Relaxed crystal structures

MgCr2B6 (Immm), relaxed in r2SCAN:
{"group": "Immm", "cell": {"a": 2.954, "b": 6.687, "c": 8.047}, "sites": [["Mg", "2a", 0, 0, 0], ["Cr", "4j", 0.5, 0, 0.3343], ["B", "4h", 0, 0.1325, 0.5], ["B", "8l", 0, 0.238, 0.3052]]}

Cr5B3 (I4/mcm), relaxed in r2SCAN:
{"group": "I4/mcm", "cell": {"a": 5.41, "c": 9.862}, "sites": [["Cr", "4c", 0, 0, 0], ["Cr", "16l", 0.1714, 0.6714, 0.1459], ["B", "4a", 0, 0, 0.25], ["B", "8h", 0.382, 0.882, 0]]}

Cr2B (I4/mcm), relaxed in r2SCAN:
{"group": "I4/mcm", "cell": {"a": 5.108, "c": 4.245}, "sites": [["Cr", "8h", 0.1659, 0.6659, 0], ["B", "4a", 0, 0, 0.25]]}

CrReB (P4/mbm), relaxed in r2SCAN:
{"group": "P4/mbm", "cell": {"a": 5.332, "c": 4.425}, "sites": [["Cr", "4g", 0.1588, 0.6588, 0], ["Re", "4h", 0.3271, 0.8271, 0.5], ["B", "4e", 0, 0, 0.2155]]}

Cr4Re2B3 (I4/mcm), relaxed in r2SCAN:
{"group": "I4/mcm", "cell": {"a": 5.288, "c": 13.121}, "sites": [["Re", "8h", 0.1731, 0.6731, 0], ["Cr", "16l", 0.336, 0.836, 0.1706], ["B", "4a", 0, 0, 0.25], ["B", "8f", 0, 0, 0.0968]]}

Cr2IrB2 (Pnnm), relaxed in r2SCAN:
{"group": "Pnnm", "cell": {"a": 9.013, "b": 6.988, "c": 3.236}, "sites": [["Ir", "4g", 0.1096, 0.1257, 0], ["Cr", "4g", 0.37, 0.3104, 0], ["Cr", "4g", 0.6308, 0.0759, 0], ["B", "4g", 0.0414, 0.6176, 0], ["B", "4g", 0.2382, 0.6203, 0]]}

CrRe3B2 (Pmc21), relaxed in r2SCAN:
{"group": "Pmc2_1", "cell": {"a": 4.502, "b": 5.409, "c": 5.41}, "sites": [["Cr", "2a", 0, 0.9146, 0.66], ["Re", "2a", 0, 0.5912, 0.3381], ["Re", "2b", 0.5, 0.078, 0.8253], ["Re", "2b", 0.5, 0.4162, 0.1673], ["B", "4c", 0.2232, 0.7587, 0.9942]]}

CrRe3B2 (Cmmm), relaxed in r2SCAN:
{"group": "Cmmm", "cell": {"a": 7.645, "b": 7.71, "c": 4.524}, "sites": [["Cr", "4g", 0.159, 0, 0], ["Re", "4i", 0, 0.3358, 0], ["Re", "4j", 0, 0.1667, 0.5], ["Re", "4h", 0.3269, 0, 0.5], ["B", "8m", 0.25, 0.25, 0.2335]]}

Cr3ReB2 (Pmc21), relaxed in r2SCAN:
{"group": "Pmc2_1", "cell": {"a": 4.352, "b": 5.229, "c": 5.226}, "sites": [["Cr", "2a", 0, 0.9146, 0.662], ["Cr", "2a", 0, 0.5895, 0.3357], ["Cr", "2b", 0.5, 0.0757, 0.8214], ["Re", "2b", 0.5, 0.416, 0.1623], ["B", "4c", 0.2251, 0.7539, -0.0016]]}

Cr5ReB3 (Ima2), relaxed in r2SCAN:
{"group": "Ima2", "cell": {"a": 4.32, "b": 15.518, "c": 5.194}, "sites": [["Re", "4b", 0.25, 0.279, 0.662], ["Cr", "4b", 0.25, 0.3915, 0.3192], ["Cr", "4b", 0.25, 0.4442, 0.8285], ["Cr", "4b", 0.25, 0.5532, 0.1625], ["Cr", "4b", 0.25, 0.6088, 0.6606], ["Cr", "4b", 0.25, 0.7196, 0.336], ["B", "8c", 0.5266, 0.3358, 0.998], ["B", "4a", 0, 0, -0.0056]]}

Ta2CrB2 (P4/mbm), relaxed in r2SCAN:
{"group": "P4/mbm", "cell": {"a": 5.916, "c": 3.223}, "sites": [["Cr", "2a", 0, 0, 0], ["Ta", "4h", 0.1808, 0.6808, 0.5], ["B", "4g", 0.3889, 0.8889, 0]]}

CrReB (Cmc21), relaxed in r2SCAN:
{"group": "Cmc2_1", "cell": {"a": 4.432, "b": 7.519, "c": 7.503}, "sites": [["Cr", "4a", 0, 0.9171, 0.25], ["Re", "4a", 0, 0.5835, 0.2493], ["Cr", "4a", 0, 0.2552, 0.0818], ["Re", "4a", 0, 0.2536, 0.4151], ["B", "8b", 0.2209, 0.0019, 0.0022]]}

CrRe3B2 (Cmcm), relaxed in r2SCAN:
{"group": "Cmcm", "cell": {"a": 4.517, "b": 7.619, "c": 7.68}, "sites": [["Cr", "4c", 0, 0.9172, 0.25], ["Re", "4c", 0, 0.5836, 0.25], ["Re", "8f", 0, 0.2546, 0.0839], ["B", "8e", 0.2234, 0, 0]]}

Ta4CrB3 (I4/mcm), relaxed in r2SCAN:
{"group": "I4/mcm", "cell": {"a": 5.88, "c": 11.352}, "sites": [["Cr", "4c", 0, 0, 0], ["Ta", "16l", 0.1738, 0.6738, 0.1404], ["B", "4a", 0, 0, 0.25], ["B", "8h", 0.3827, 0.8827, 0]]}
